Relaxed structures from a DFT study of Ti(CH3)F3 adsorbed on Al-terminated Al3Ti(110)

They can include metastable forms and reference structures, such as a clean host or a free molecule. Learned potentials proposed many of the starting structures, and made any amorphous part.

A slab (Al66CF3H3Ti19), relaxed in rev-vdW-DF2 with the first 48 atoms held:
92
Lattice="10.842 0 0 -2.7105 12.9145 0 0 0 25" pbc="T T F"
Al 1.355 2.152 6
Al 4.066 2.152 6
Al 6.776 2.152 6
Al 9.487 2.152 6
Al -1.355 6.457 6
Al 1.355 6.457 6
Al 4.066 6.457 6
Al 6.776 6.457 6
Al -1.355 10.762 6
Al 1.355 10.762 6
Al 4.066 10.762 6
Al 6.776 10.762 6
Al 0 0 7.355
Ti 2.711 0 7.355
Al 5.421 0 7.355
Ti 8.132 0 7.355
Ti 0 4.305 7.355
Al 2.71 4.305 7.355
Ti 5.421 4.305 7.355
Al 8.132 4.305 7.355
Al 0 8.61 7.355
Ti 2.711 8.61 7.355
Al 5.421 8.61 7.355
Ti 8.131 8.61 7.355
Al 1.355 2.152 8.71
Al 4.066 2.152 8.71
Al 6.776 2.152 8.71
Al 9.487 2.152 8.71
Al -1.355 6.457 8.71
Al 1.355 6.457 8.71
Al 4.066 6.457 8.71
Al 6.776 6.457 8.71
Al -1.355 10.762 8.71
Al 1.355 10.762 8.71
Al 4.066 10.762 8.71
Al 6.776 10.762 8.71
Ti 0 0 10.066
Al 2.711 0 10.066
Ti 5.421 0 10.066
Al 8.132 0 10.066
Al 0 4.305 10.066
Ti 2.71 4.305 10.066
Al 5.421 4.305 10.066
Ti 8.132 4.305 10.066
Ti 0 8.61 10.066
Al 2.711 8.61 10.066
Ti 5.421 8.61 10.066
Al 8.131 8.61 10.066
Al 1.353 2.146 11.382
Al 9.489 2.147 11.379
Al 4.062 2.151 11.406
Al 6.78 2.151 11.407
Al -1.352 6.463 11.381
Al 1.351 6.463 11.369
Al 4.064 6.458 11.418
Al 6.782 6.459 11.404
Al -1.355 10.762 11.411
Al 1.358 10.768 11.412
Al 4.065 10.761 11.415
Al 6.774 10.753 11.411
Ti 2.709 0.023 12.796
Ti 8.136 0.017 12.793
Ti 0.001 4.306 12.757
Ti 5.419 4.309 12.772
Ti 2.71 8.588 12.79
Ti 8.137 8.584 12.794
Al 2.693 4.299 12.883
Al 8.146 4.305 12.888
Al 0.005 8.639 12.948
Al 5.422 0.062 13.045
Al 5.419 8.54 13.042
Al 8.131 12.887 12.953
Al 1.321 2.147 14.016
Al 9.524 2.143 14.013
Al -1.308 6.463 14.013
Al 1.335 6.469 13.994
Al 4.001 2.182 14.143
Al 6.854 6.442 14.141
Al -1.354 10.761 14.068
Al 1.365 10.766 14.065
Al 4.066 10.757 14.064
Al 6.771 10.753 14.064
Al 6.844 2.173 14.15
Al 4.034 6.384 14.175
Ti 5.429 4.328 15.415
F 4.101 2.898 15.87
F 6.739 2.86 15.876
F 6.773 5.74 15.876
C 3.953 5.846 16.286
H 2.971 5.378 16.459
H 3.86 6.924 16.508
H 4.63 5.497 17.101

A slab (Al66CF3H3Ti19), relaxed in rev-vdW-DF2 with the first 48 atoms held:
92
Lattice="10.842 0 0 -2.7105 12.9145 0 0 0 25" pbc="T T F"
Al 1.355 2.152 6
Al 4.066 2.152 6
Al 6.776 2.152 6
Al 9.487 2.152 6
Al -1.355 6.457 6
Al 1.355 6.457 6
Al 4.066 6.457 6
Al 6.776 6.457 6
Al -1.355 10.762 6
Al 1.355 10.762 6
Al 4.066 10.762 6
Al 6.776 10.762 6
Al 0 0 7.355
Ti 2.711 0 7.355
Al 5.421 0 7.355
Ti 8.132 0 7.355
Ti 0 4.305 7.355
Al 2.71 4.305 7.355
Ti 5.421 4.305 7.355
Al 8.132 4.305 7.355
Al 0 8.61 7.355
Ti 2.711 8.61 7.355
Al 5.421 8.61 7.355
Ti 8.131 8.61 7.355
Al 1.355 2.152 8.71
Al 4.066 2.152 8.71
Al 6.776 2.152 8.71
Al 9.487 2.152 8.71
Al -1.355 6.457 8.71
Al 1.355 6.457 8.71
Al 4.066 6.457 8.71
Al 6.776 6.457 8.71
Al -1.355 10.762 8.71
Al 1.355 10.762 8.71
Al 4.066 10.762 8.71
Al 6.776 10.762 8.71
Ti 0 0 10.066
Al 2.711 0 10.066
Ti 5.421 0 10.066
Al 8.132 0 10.066
Al 0 4.305 10.066
Ti 2.71 4.305 10.066
Al 5.421 4.305 10.066
Ti 8.132 4.305 10.066
Ti 0 8.61 10.066
Al 2.711 8.61 10.066
Ti 5.421 8.61 10.066
Al 8.131 8.61 10.066
Al 1.365 2.167 11.425
Al 4.071 2.151 11.372
Al 6.772 2.154 11.376
Al 9.479 2.166 11.413
Al -1.356 6.457 11.414
Al 1.351 6.454 11.413
Al 4.065 6.455 11.415
Al 6.779 6.46 11.416
Al -1.345 10.748 11.409
Al 1.36 10.759 11.376
Al 4.06 10.763 11.379
Al 6.767 10.75 11.422
Ti 8.114 0.003 12.732
Ti 0.012 12.909 12.743
Ti -0.002 4.289 12.782
Ti 5.42 4.3 12.774
Ti 2.712 8.608 12.772
Ti 8.131 8.628 12.791
Al 8.128 12.89 12.815
Al 2.709 12.908 12.921
Al 2.702 4.288 13.003
Al 8.131 4.314 12.99
Al 0.004 8.591 12.986
Al 5.42 8.598 12.996
Al 4.081 2.137 13.987
Al 6.756 2.141 14.001
Al 1.377 10.764 14.001
Al 4.052 10.771 14.005
Al 1.357 6.432 14.069
Al 4.064 6.45 14.071
Al -1.356 6.455 14.072
Al 6.775 6.472 14.075
Al 1.358 2.097 14.176
Al 9.463 2.142 14.156
Al -1.325 10.753 14.154
Al 6.751 10.77 14.182
Ti 0.058 0.056 15.435
F 9.508 1.428 15.895
F -1.396 11.467 15.887
F 6.854 11.487 15.89
C 1.473 1.514 16.351
H 1.907 2.533 16.36
H 2.299 0.828 16.598
H 0.744 1.544 17.189
